Relaxed structures from a DFT study of a vacancy of O at the 180° domain wall on (010) in polar orthorhombic (Pca21) ZrO2

They can include metastable forms and reference structures, such as a clean host or a free molecule. Learned potentials proposed many of the starting structures, and made any amorphous part.

The defect with the wall at one place (O111Zr56), relaxed in r2SCAN+rVV10:
167
Lattice="5.0826 5.2714 0 -5.0826 5.2714 0 0.0007 0.0002 35.3542" pbc="T T T"
O -1.278 1.376 0.221
O -3.82 6.531 0.222
O 1.263 6.53 0.222
O -1.278 6.648 0.222
Zr 0.021 2.811 1.165
Zr -2.52 5.096 1.165
Zr 2.563 5.096 1.165
Zr 0.022 8.083 1.165
O -3.167 3.308 2.134
O 1.915 3.308 2.134
O -0.626 4.6 2.134
O -0.626 9.871 2.134
O -0.616 1.962 2.906
O -3.157 5.945 2.906
O 1.925 5.945 2.906
O -0.616 7.234 2.906
Zr 0.041 0.17 3.872
Zr 0.042 5.442 3.872
Zr -2.5 7.738 3.872
Zr 2.583 7.737 3.872
O -1.228 3.874 4.84
O -3.769 4.034 4.84
O 1.314 4.034 4.84
O -1.227 9.146 4.84
O 1.314 1.398 5.253
O -1.227 6.51 5.253
O 3.856 6.51 5.253
O 1.314 6.67 5.253
Zr 0.04 2.806 6.219
Zr -2.501 5.102 6.219
Zr 2.582 5.102 6.219
Zr 0.04 8.077 6.219
O -3.161 3.311 7.187
O 1.922 3.311 7.187
O -0.619 4.598 7.187
O -0.619 9.869 7.187
O -0.63 1.965 7.959
O -3.171 5.944 7.959
O 1.912 5.944 7.959
O -0.629 7.237 7.959
Zr 0.016 0.177 8.926
Zr 0.016 5.448 8.926
Zr -2.525 7.732 8.927
Zr 2.558 7.732 8.927
O 1.257 3.896 9.871
O -1.284 4.013 9.871
O 3.799 4.013 9.871
O 1.257 9.168 9.871
O 1.285 1.377 10.312
O -1.256 6.532 10.312
O 3.827 6.532 10.312
O 1.285 6.649 10.312
Zr -0.015 2.812 11.255
Zr -2.557 5.097 11.255
Zr 2.526 5.097 11.255
Zr -0.015 8.084 11.255
O -1.907 3.311 12.227
O 3.175 3.311 12.227
O 0.633 4.599 12.227
O 0.634 9.87 12.227
O 0.621 1.961 12.994
O -1.921 5.948 12.995
O 3.161 5.948 12.994
O 0.62 7.233 12.994
Zr -0.044 0.17 13.961
Zr -0.044 5.441 13.962
Zr -2.585 7.741 13.962
Zr 2.497 7.741 13.961
O 1.223 3.869 14.938
O -1.318 4.041 14.941
O 3.765 4.042 14.939
O 1.224 9.141 14.94
O -1.318 1.409 15.338
O -3.859 6.503 15.339
O 1.223 6.502 15.338
O -1.318 6.679 15.34
Zr -0.041 2.802 16.314
Zr -2.583 5.109 16.315
Zr 2.501 5.11 16.313
Zr -0.04 8.073 16.315
O -1.887 3.335 17.314
O 3.193 3.333 17.306
O 0.652 4.578 17.307
O 0.651 9.85 17.308
O 0.65 1.942 18.028
O -1.9 5.969 18.03
O 3.192 5.97 18.023
O 0.648 7.216 18.029
Zr -0.048 0.169 19.016
Zr -0.052 5.432 19.018
Zr 2.492 7.749 19.021
Zr -2.587 7.752 19.016
O 1.213 3.859 20.004
O -1.322 4.057 20.014
O 3.759 4.053 19.995
O 1.218 9.136 20.006
O -1.33 1.412 20.387
O -3.879 6.513 20.411
O 1.211 6.484 20.393
O -1.326 6.694 20.39
Zr -0.047 2.79 21.372
Zr -2.597 5.134 21.395
Zr 2.498 5.099 21.371
Zr -0.04 8.066 21.372
O -1.886 3.333 22.358
O 0.685 4.504 22.404
O -4.433 4.608 22.366
O -1.878 8.592 22.354
O -1.861 5.967 23.094
O 3.212 5.954 23.075
O 0.679 7.196 23.065
Zr -0.045 0.147 24.076
Zr -0.015 5.436 24.088
Zr -2.556 7.74 24.077
Zr 2.548 7.735 24.074
O 1.238 3.854 25.061
O -1.301 4.049 25.061
O 3.776 4.042 25.067
O 1.246 9.117 25.054
O -3.839 6.494 25.368
O 1.246 6.491 25.444
O -1.305 1.392 25.47
O -1.296 6.672 25.464
Zr -0.03 2.799 26.415
Zr -2.572 5.109 26.421
Zr 2.516 5.1 26.441
Zr -0.016 8.067 26.427
O -1.872 3.332 27.419
O -4.416 4.584 27.41
O 0.668 4.572 27.423
O -1.863 8.601 27.43
O 0.681 1.93 28.115
O -1.874 5.961 28.141
O 3.208 5.964 28.15
O 0.673 7.211 28.14
Zr -0.025 0.163 29.13
Zr -0.026 5.435 29.131
Zr -2.565 7.739 29.13
Zr 2.518 7.744 29.132
O 1.238 3.862 30.107
O -1.302 4.042 30.11
O 3.782 4.042 30.111
O 1.238 9.137 30.106
O -1.301 1.405 30.509
O -3.847 6.503 30.503
O 1.238 6.504 30.51
O -1.304 6.674 30.51
Zr -0.03 2.804 31.484
Zr -2.573 5.104 31.483
Zr 2.511 5.103 31.483
Zr -0.03 8.075 31.483
O -1.91 3.311 32.453
O 3.173 3.31 32.454
O 0.633 4.596 32.453
O 0.633 9.867 32.453
O 0.644 1.961 33.22
O -1.898 5.945 33.22
O 3.185 5.945 33.219
O 0.642 7.234 33.221
Zr -0.007 0.175 34.19
Zr -0.007 5.447 34.19
Zr -2.548 7.732 34.19
Zr 2.534 7.732 34.19
O -1.25 3.896 35.135
O -3.791 4.011 35.135
O 1.292 4.011 35.135
O -1.249 9.168 35.135

The defect with the wall at one place (O111Zr56), relaxed in r2SCAN+rVV10:
167
Lattice="5.0826 5.2714 0 -5.0826 5.2714 0 0.0007 0.0002 35.3542" pbc="T T T"
O -1.223 1.377 0.22
O -3.764 6.533 0.22
O 1.318 6.533 0.22
O -1.223 6.649 0.22
Zr 0.077 2.813 1.163
Zr -2.464 5.098 1.163
Zr 2.619 5.098 1.163
Zr 0.078 8.084 1.163
O -3.113 3.311 2.135
O 1.969 3.312 2.135
O -0.572 4.6 2.135
O -0.572 9.871 2.135
O -0.559 1.962 2.902
O -3.1 5.949 2.902
O 1.983 5.949 2.902
O -0.558 7.233 2.902
Zr 0.106 0.17 3.87
Zr 0.106 5.441 3.87
Zr -2.435 7.741 3.87
Zr 2.647 7.741 3.87
O -1.161 3.869 4.846
O -3.703 4.042 4.847
O 1.38 4.041 4.849
O -1.162 9.141 4.847
O -1.161 1.232 5.247
O -1.161 6.503 5.246
O -3.703 6.681 5.246
O 1.38 6.679 5.248
Zr 0.103 2.803 6.223
Zr -2.438 5.11 6.222
Zr 2.645 5.109 6.223
Zr 0.103 8.073 6.223
O -3.13 3.333 7.214
O 1.949 3.336 7.222
O -0.589 4.579 7.215
O -0.588 9.851 7.215
O -0.588 1.943 7.937
O -3.13 5.97 7.932
O 1.962 5.969 7.938
O -0.586 7.217 7.936
Zr 0.11 0.169 8.924
Zr 0.115 5.433 8.926
Zr -2.43 7.749 8.93
Zr 2.649 7.752 8.925
O -1.151 3.86 9.911
O -3.697 4.053 9.903
O 1.384 4.058 9.922
O -1.156 9.137 9.913
O -1.142 1.244 10.32
O -1.149 6.485 10.301
O -3.69 6.683 10.296
O 1.388 6.694 10.297
Zr 0.11 2.792 11.28
Zr -2.435 5.1 11.279
Zr 2.659 5.134 11.303
Zr 0.103 8.067 11.28
O -3.141 3.32 12.26
O 1.951 3.333 12.264
O -0.62 4.505 12.31
O -0.585 9.882 12.272
O -3.147 5.953 12.986
O 1.924 5.967 13.002
O -0.615 7.198 12.974
Zr 0.107 0.148 13.985
Zr 0.076 5.437 13.997
Zr -2.486 7.736 13.982
Zr 2.616 7.741 13.986
O -1.177 3.856 14.968
O -3.714 4.042 14.974
O 1.363 4.049 14.969
O -1.184 9.118 14.962
O 3.901 6.495 15.276
O -1.184 6.492 15.353
O -3.715 6.663 15.379
O 1.357 6.672 15.372
Zr 0.091 2.8 16.324
Zr -2.454 5.101 16.349
Zr 2.634 5.11 16.329
Zr 0.078 8.067 16.335
O -3.157 3.329 17.337
O 1.935 3.333 17.326
O -0.606 4.573 17.331
O -0.604 9.856 17.318
O -0.619 1.93 18.022
O 1.936 5.961 18.05
O -0.611 7.212 18.048
O -3.146 5.964 18.058
Zr 0.087 0.163 19.038
Zr 0.088 5.435 19.04
Zr -2.456 7.744 19.04
Zr 2.627 7.739 19.038
O -1.176 3.863 20.014
O -3.719 4.042 20.019
O 1.365 4.042 20.018
O -1.176 9.137 20.014
O -1.173 1.232 20.411
O -1.176 6.504 20.418
O -3.719 6.677 20.416
O 1.366 6.675 20.417
Zr 0.092 2.805 21.392
Zr -2.449 5.103 21.391
Zr 2.635 5.104 21.392
Zr 0.093 8.076 21.392
O -3.111 3.311 22.362
O 1.972 3.312 22.361
O -0.57 4.597 22.361
O -0.57 9.868 22.36
O -0.582 1.961 23.127
O -3.122 5.946 23.127
O 1.96 5.946 23.128
O -0.58 7.234 23.129
Zr 0.07 0.176 24.099
Zr 0.07 5.447 24.098
Zr -2.471 7.732 24.098
Zr 2.611 7.732 24.099
O 1.312 3.896 25.043
O -1.229 4.012 25.043
O 3.853 4.012 25.043
O 1.312 9.168 25.044
O -1.201 1.26 25.484
O -1.201 6.531 25.484
O -3.743 6.648 25.483
O 1.34 6.648 25.484
Zr 0.041 2.812 26.427
Zr -2.501 5.096 26.428
Zr 2.582 5.096 26.428
Zr 0.04 8.083 26.427
O -1.853 3.309 27.397
O -4.394 4.6 27.396
O 0.688 4.6 27.397
O -1.853 8.58 27.396
O 0.679 1.963 28.168
O -1.863 5.946 28.168
O 3.22 5.946 28.168
O 0.679 7.234 28.168
Zr 0.021 0.171 29.135
Zr 0.021 5.442 29.135
Zr -2.521 7.738 29.135
Zr 2.562 7.738 29.135
O 1.29 3.875 30.103
O -1.252 4.035 30.103
O 3.831 4.035 30.102
O 1.29 9.146 30.103
O -1.252 1.399 30.515
O -3.793 6.511 30.515
O 1.289 6.511 30.515
O -1.252 6.67 30.515
Zr 0.022 2.807 31.482
Zr -2.519 5.103 31.482
Zr 2.563 5.103 31.482
Zr 0.022 8.078 31.482
O -1.859 3.312 32.45
O -4.401 4.598 32.45
O 0.682 4.598 32.45
O -1.859 8.583 32.45
O 0.693 1.965 33.221
O -1.849 5.945 33.221
O 3.234 5.945 33.221
O 0.693 7.237 33.221
Zr 0.046 0.178 34.189
Zr 0.046 5.449 34.189
Zr -2.495 7.733 34.19
Zr 2.587 7.733 34.189
O -1.195 3.897 35.133
O -3.736 4.014 35.133
O 1.347 4.014 35.133
O -1.195 9.168 35.134

The defect with the wall at one place (O111Zr56), relaxed in r2SCAN+rVV10:
167
Lattice="5.0826 5.2714 0 -5.0826 5.2714 0 0.0007 0.0002 35.3542" pbc="T T T"
O -1.281 1.377 0.222
O -3.822 6.532 0.223
O 1.26 6.532 0.223
O -1.281 6.648 0.223
Zr 0.019 2.812 1.166
Zr -2.523 5.097 1.166
Zr 2.56 5.097 1.166
Zr 0.019 8.084 1.166
O -3.17 3.309 2.135
O 1.912 3.308 2.135
O -0.629 4.601 2.135
O -0.629 9.872 2.135
O -0.62 1.963 2.907
O -3.161 5.946 2.907
O 1.922 5.946 2.907
O -0.62 7.234 2.907
Zr 0.038 0.171 3.873
Zr 0.038 5.442 3.873
Zr -2.503 7.738 3.873
Zr 2.579 7.738 3.873
O -1.231 3.875 4.841
O -3.772 4.034 4.841
O 1.311 4.034 4.841
O -1.231 9.147 4.841
O 1.311 1.399 5.254
O -1.23 6.511 5.254
O 3.852 6.511 5.253
O 1.311 6.67 5.254
Zr 0.037 2.807 6.22
Zr -2.505 5.103 6.22
Zr 2.578 5.103 6.22
Zr 0.037 8.078 6.22
O -3.164 3.312 7.188
O 1.919 3.311 7.187
O -0.623 4.598 7.188
O -0.622 9.87 7.187
O -0.634 1.965 7.959
O -3.174 5.944 7.96
O 1.908 5.944 7.96
O -0.633 7.237 7.96
Zr 0.013 0.178 8.927
Zr 0.012 5.449 8.928
Zr -2.528 7.733 8.928
Zr 2.554 7.733 8.927
O 1.253 3.897 9.87
O -1.288 4.013 9.873
O 3.795 4.014 9.871
O 1.254 9.168 9.872
O 1.281 1.378 10.313
O -1.26 6.532 10.314
O 3.823 6.534 10.312
O 1.281 6.649 10.312
Zr -0.019 2.813 11.256
Zr -2.562 5.098 11.256
Zr 2.522 5.099 11.254
Zr -0.019 8.084 11.256
O -1.909 3.314 12.232
O 3.17 3.311 12.225
O 0.629 4.6 12.226
O 0.628 9.871 12.226
O 0.618 1.961 12.995
O -1.933 5.949 12.997
O 3.16 5.951 12.99
O 0.615 7.235 12.996
Zr -0.049 0.173 13.96
Zr -0.054 5.437 13.962
Zr -2.588 7.747 13.96
Zr 2.491 7.744 13.966
O 1.215 3.868 14.937
O -1.32 4.049 14.95
O 3.761 4.044 14.93
O 1.22 9.144 14.941
O -1.327 1.406 15.333
O 1.215 6.49 15.341
O -1.322 6.688 15.336
O -3.875 6.52 15.358
Zr -0.045 2.793 16.31
Zr -2.595 5.133 16.334
Zr 2.501 5.097 16.309
Zr -0.038 8.068 16.311
O -1.89 3.332 17.294
O 0.683 4.505 17.341
O -4.437 4.61 17.302
O -1.881 8.589 17.29
O -1.865 5.965 18.036
O 3.205 5.951 18.018
O 0.673 7.2 18.008
Zr -0.046 0.149 19.015
Zr -0.016 5.436 19.028
Zr -2.555 7.741 19.017
Zr 2.547 7.736 19.013
O 1.238 3.855 20
O -1.301 4.049 20.001
O 3.776 4.042 20.006
O 1.246 9.118 19.993
O -3.839 6.495 20.306
O -1.305 1.393 20.409
O 1.246 6.491 20.384
O -1.296 6.673 20.403
Zr -0.03 2.799 21.355
Zr -2.572 5.111 21.361
Zr 2.516 5.101 21.381
Zr -0.015 8.067 21.366
O -1.868 3.336 22.362
O -4.412 4.582 22.352
O 0.673 4.57 22.365
O -1.859 8.604 22.372
O 0.684 1.928 23.051
O -1.872 5.964 23.078
O 3.211 5.967 23.087
O 0.675 7.21 23.077
Zr -0.028 0.161 24.069
Zr -0.029 5.433 24.07
Zr -2.568 7.741 24.069
Zr 2.515 7.746 24.071
O 1.235 3.857 25.054
O -1.305 4.048 25.058
O 3.779 4.048 25.059
O 1.235 9.131 25.053
O -1.304 1.414 25.444
O -3.849 6.495 25.438
O 1.236 6.496 25.445
O -1.306 6.683 25.445
Zr -0.029 2.8 26.428
Zr -2.571 5.109 26.428
Zr 2.513 5.108 26.427
Zr -0.029 8.071 26.428
O -1.877 3.331 27.421
O 3.206 3.33 27.421
O 0.665 4.577 27.421
O 0.665 9.849 27.42
O 0.667 1.94 28.138
O -1.875 5.967 28.139
O 3.208 5.967 28.138
O 0.665 7.213 28.141
Zr -0.028 0.165 29.132
Zr -0.028 5.436 29.132
Zr -2.569 7.743 29.132
Zr 2.513 7.743 29.132
O 1.236 3.865 30.109
O -1.306 4.043 30.109
O 3.777 4.043 30.109
O 1.236 9.137 30.109
O -1.306 1.404 30.508
O -3.848 6.504 30.509
O 1.235 6.504 30.509
O -1.306 6.676 30.509
Zr -0.034 2.805 31.484
Zr -2.575 5.104 31.485
Zr 2.508 5.104 31.485
Zr -0.033 8.076 31.485
O -1.912 3.311 32.454
O 3.17 3.311 32.454
O 0.629 4.597 32.454
O 0.629 9.868 32.454
O 0.64 1.962 33.221
O -1.901 5.946 33.221
O 3.182 5.946 33.221
O 0.64 7.234 33.221
Zr -0.01 0.176 34.191
Zr -0.01 5.447 34.191
Zr -2.552 7.733 34.191
Zr 2.531 7.733 34.191
O -1.252 3.897 35.136
O -3.794 4.012 35.136
O 1.289 4.012 35.136
O -1.252 9.168 35.136

The defect with the wall at one place (O111Zr56), relaxed in r2SCAN+rVV10:
167
Lattice="5.0826 5.2714 0 -5.0826 5.2714 0 0.0007 0.0002 35.3542" pbc="T T T"
O -1.282 1.377 0.222
O -3.823 6.532 0.222
O 1.26 6.532 0.222
O -1.282 6.648 0.222
Zr 0.018 2.812 1.167
Zr -2.524 5.098 1.167
Zr 2.559 5.098 1.167
Zr 0.018 8.084 1.167
O -3.175 3.311 2.138
O 1.908 3.311 2.138
O -0.633 4.599 2.138
O -0.633 9.871 2.138
O -0.622 1.962 2.905
O -3.163 5.949 2.905
O 1.919 5.949 2.905
O -0.622 7.234 2.905
Zr 0.04 0.171 3.874
Zr 0.04 5.442 3.874
Zr -2.501 7.741 3.874
Zr 2.581 7.741 3.874
O -1.229 3.871 4.85
O -3.77 4.041 4.85
O 1.313 4.041 4.85
O -1.229 9.142 4.85
O 1.312 1.408 5.251
O -1.229 6.504 5.251
O 3.854 6.504 5.251
O 1.312 6.68 5.251
Zr 0.035 2.803 6.226
Zr -2.507 5.109 6.226
Zr 2.576 5.109 6.227
Zr 0.035 8.075 6.226
O -3.197 3.332 7.217
O 1.886 3.331 7.217
O -0.656 4.582 7.217
O -0.655 9.853 7.217
O -0.655 1.947 7.942
O -3.197 5.967 7.942
O 1.885 5.967 7.941
O -0.657 7.218 7.941
Zr 0.032 0.168 8.932
Zr 0.031 5.44 8.931
Zr -2.509 7.745 8.932
Zr 2.573 7.746 8.931
O -1.235 3.871 9.908
O -3.774 4.045 9.908
O 1.307 4.045 9.907
O -1.233 9.141 9.907
O 1.309 1.406 10.312
O -1.233 6.507 10.309
O 3.85 6.508 10.308
O 1.308 6.679 10.307
Zr 0.033 2.808 11.283
Zr -2.507 5.107 11.286
Zr 2.575 5.108 11.283
Zr 0.035 8.079 11.283
O -3.171 3.317 12.255
O 1.913 3.315 12.252
O -0.632 4.599 12.252
O -0.628 9.874 12.251
O -0.642 1.967 13.019
O -3.181 5.949 13.032
O 1.898 5.952 13.016
O -0.645 7.239 13.017
Zr 0.009 0.177 13.987
Zr 0.005 5.45 13.99
Zr -2.533 7.74 13.991
Zr 2.549 7.735 13.994
O 1.245 3.903 14.928
O -1.291 4.019 14.943
O 3.791 4.013 14.925
O 1.249 9.168 14.936
O 1.27 1.392 15.397
O -1.264 6.539 15.375
O 3.816 6.527 15.37
O 1.276 6.641 15.375
Zr -0.031 2.808 16.308
Zr -2.574 5.119 16.335
Zr 2.521 5.084 16.311
Zr -0.017 8.078 16.315
O -1.927 3.305 17.267
O 3.168 3.29 17.266
O 0.649 4.533 17.313
O -4.467 4.635 17.278
O 0.63 7.222 18.042
O -1.903 5.939 18.067
O 3.158 5.921 18.055
Zr -0.048 0.153 19.019
Zr -0.013 5.44 19.032
Zr -2.545 7.736 19.028
Zr 2.551 7.728 19.017
O 1.246 3.863 19.991
O -1.295 4.04 19.997
O 3.784 4.03 20.001
O 1.253 9.127 19.988
O -3.835 6.502 20.31
O -1.298 1.383 20.42
O 1.253 6.497 20.393
O -1.288 6.663 20.414
Zr -0.023 2.8 21.352
Zr -2.567 5.107 21.359
Zr 2.522 5.098 21.38
Zr -0.006 8.067 21.365
O -4.411 4.582 22.349
O -1.867 3.332 22.358
O 0.674 4.57 22.361
O -1.858 8.6 22.367
O 0.683 1.928 23.052
O -1.873 5.959 23.081
O 3.208 5.963 23.09
O 0.674 7.21 23.08
Zr -0.025 0.161 24.068
Zr -0.026 5.432 24.069
Zr -2.565 7.739 24.067
Zr 2.518 7.744 24.071
O 1.238 3.856 25.052
O -1.303 4.046 25.056
O 3.781 4.046 25.057
O 1.238 9.131 25.052
O -1.301 1.412 25.444
O -3.846 6.495 25.438
O 1.238 6.495 25.445
O -1.303 6.681 25.444
Zr -0.026 2.799 26.427
Zr -2.569 5.108 26.427
Zr 2.515 5.107 26.426
Zr -0.027 8.07 26.427
O -1.875 3.33 27.419
O 3.208 3.329 27.42
O 0.667 4.577 27.419
O 0.667 9.848 27.419
O 0.668 1.939 28.138
O -1.874 5.966 28.139
O 3.209 5.966 28.138
O 0.666 7.212 28.14
Zr -0.027 0.164 29.131
Zr -0.027 5.436 29.131
Zr -2.568 7.743 29.132
Zr 2.514 7.743 29.131
O 1.237 3.865 30.108
O -1.305 4.042 30.108
O 3.778 4.042 30.109
O 1.237 9.136 30.108
O -1.306 1.404 30.508
O -3.847 6.503 30.508
O 1.236 6.503 30.509
O -1.306 6.675 30.508
Zr -0.033 2.804 31.484
Zr -2.574 5.104 31.484
Zr 2.509 5.104 31.484
Zr -0.033 8.076 31.484
O -1.911 3.312 32.454
O 3.171 3.312 32.454
O 0.63 4.596 32.454
O 0.63 9.868 32.454
O 0.641 1.962 33.221
O -1.901 5.946 33.221
O 3.182 5.946 33.22
O 0.641 7.234 33.221
Zr -0.01 0.176 34.191
Zr -0.01 5.447 34.191
Zr -2.552 7.733 34.191
Zr 2.531 7.733 34.191
O -1.253 3.897 35.137
O -3.794 4.013 35.137
O 1.289 4.013 35.137
O -1.253 9.168 35.137

The defect with the wall at one place (O111Zr56), relaxed in r2SCAN+rVV10:
167
Lattice="5.0826 5.2714 0 -5.0826 5.2714 0 0.0007 0.0002 35.3542" pbc="T T T"
O -1.227 1.377 0.218
O -3.768 6.532 0.218
O 1.314 6.532 0.218
O -1.227 6.648 0.218
Zr 0.074 2.812 1.161
Zr -2.467 5.097 1.161
Zr 2.615 5.097 1.161
Zr 0.074 8.084 1.161
O -3.117 3.311 2.133
O 1.966 3.311 2.133
O -0.575 4.599 2.133
O -0.575 9.87 2.133
O -0.561 1.961 2.9
O -3.102 5.948 2.9
O 1.98 5.948 2.9
O -0.561 7.233 2.9
Zr 0.103 0.169 3.868
Zr 0.103 5.441 3.868
Zr -2.438 7.74 3.868
Zr 2.644 7.74 3.868
O -1.164 3.869 4.845
O -3.705 4.041 4.845
O 1.377 4.041 4.845
O -1.164 9.14 4.845
O -1.164 1.231 5.244
O -1.164 6.502 5.244
O -3.705 6.679 5.244
O 1.377 6.679 5.245
Zr 0.1 2.802 6.22
Zr -2.441 5.108 6.22
Zr 2.642 5.108 6.22
Zr 0.101 8.073 6.22
O -3.133 3.332 7.214
O 1.95 3.332 7.214
O -0.591 4.578 7.214
O -0.591 9.849 7.214
O -0.588 1.942 7.933
O -3.129 5.968 7.933
O 1.954 5.967 7.934
O -0.587 7.214 7.933
Zr 0.107 0.165 8.924
Zr 0.107 5.436 8.924
Zr -2.434 7.746 8.924
Zr 2.648 7.745 8.924
O -1.156 3.861 9.908
O -3.698 4.049 9.909
O 1.385 4.048 9.91
O -1.157 9.133 9.909
O -1.156 1.227 10.298
O -1.156 6.498 10.298
O -3.697 6.685 10.297
O 1.385 6.684 10.299
Zr 0.109 2.802 11.282
Zr -2.432 5.11 11.28
Zr 2.651 5.11 11.282
Zr 0.109 8.072 11.282
O -3.124 3.332 12.271
O 1.955 3.334 12.279
O -0.582 4.581 12.27
O -0.583 9.851 12.274
O -0.586 1.942 12.995
O -3.128 5.97 12.99
O 1.963 5.969 12.996
O -0.584 7.216 12.996
Zr 0.109 0.17 13.983
Zr 0.113 5.434 13.985
Zr -2.43 7.747 13.989
Zr 2.649 7.749 13.984
O -1.152 3.869 14.955
O -3.697 4.045 14.955
O 1.386 4.051 14.973
O -1.156 9.142 14.966
O -1.143 1.252 15.379
O -1.148 6.495 15.367
O -3.69 6.674 15.358
O 1.389 6.683 15.362
Zr 0.115 2.8 16.328
Zr -2.431 5.094 16.334
Zr 0.108 8.071 16.333
Zr 2.665 5.127 16.358
O -3.095 3.296 17.289
O 1.988 3.315 17.295
O -0.58 4.53 17.335
O -0.546 9.898 17.302
O -3.116 5.923 18.07
O 1.953 5.945 18.087
O -0.587 7.222 18.056
Zr 0.081 0.168 19.041
Zr -2.512 7.725 19.036
Zr 2.586 7.733 19.05
Zr 0.053 5.451 19.053
O 1.303 3.905 19.993
O -1.237 4.012 19.988
O 3.843 4.007 19.983
O 1.307 9.164 19.995
O -1.213 1.271 20.35
O -1.219 6.533 20.422
O -3.754 6.637 20.44
O 1.321 6.639 20.442
Zr 0.032 2.812 21.359
Zr -2.51 5.092 21.375
Zr 2.576 5.095 21.354
Zr 0.021 8.079 21.371
O -1.853 3.305 22.338
O -4.401 4.594 22.341
O 0.687 4.593 22.341
O -1.862 8.583 22.341
O 0.674 1.96 23.102
O -1.869 5.945 23.109
O 3.225 5.956 23.084
O 0.668 7.232 23.11
Zr 0.009 0.171 24.071
Zr 0.01 5.438 24.072
Zr -2.534 7.74 24.074
Zr 2.549 7.739 24.073
O -1.265 4.038 25.049
O 3.817 4.041 25.047
O 1.278 9.14 25.049
O 1.277 3.867 25.051
O -1.266 1.406 25.445
O 1.279 6.499 25.449
O -3.806 6.502 25.45
O -1.264 6.678 25.452
Zr 0.013 2.8 26.425
Zr -2.527 5.107 26.424
Zr 2.555 5.106 26.425
Zr 0.014 8.072 26.423
O -1.838 3.329 27.415
O -4.379 4.579 27.415
O 0.704 4.578 27.416
O -1.836 8.6 27.415
O 0.705 1.944 28.14
O -1.837 5.963 28.141
O 3.247 5.965 28.139
O 0.705 7.215 28.138
Zr 0.017 0.166 29.129
Zr 0.016 5.437 29.129
Zr -2.525 7.742 29.129
Zr 2.558 7.742 29.129
O 1.282 3.866 30.105
O -1.259 4.041 30.105
O 3.824 4.042 30.105
O 1.282 9.138 30.105
O -1.26 1.404 30.506
O -3.801 6.504 30.506
O 1.281 6.505 30.506
O -1.26 6.675 30.506
Zr 0.015 2.804 31.48
Zr -2.527 5.104 31.48
Zr 2.556 5.104 31.48
Zr 0.015 8.076 31.48
O -1.863 3.312 32.45
O -4.404 4.596 32.45
O 0.679 4.596 32.45
O -1.863 8.584 32.45
O 0.691 1.963 33.217
O -1.85 5.946 33.217
O 3.233 5.946 33.217
O 0.691 7.235 33.217
Zr 0.043 0.176 34.187
Zr 0.042 5.448 34.187
Zr -2.499 7.733 34.187
Zr 2.584 7.733 34.187
O -1.198 3.897 35.132
O -3.74 4.013 35.132
O 1.343 4.013 35.132
O -1.198 9.168 35.132
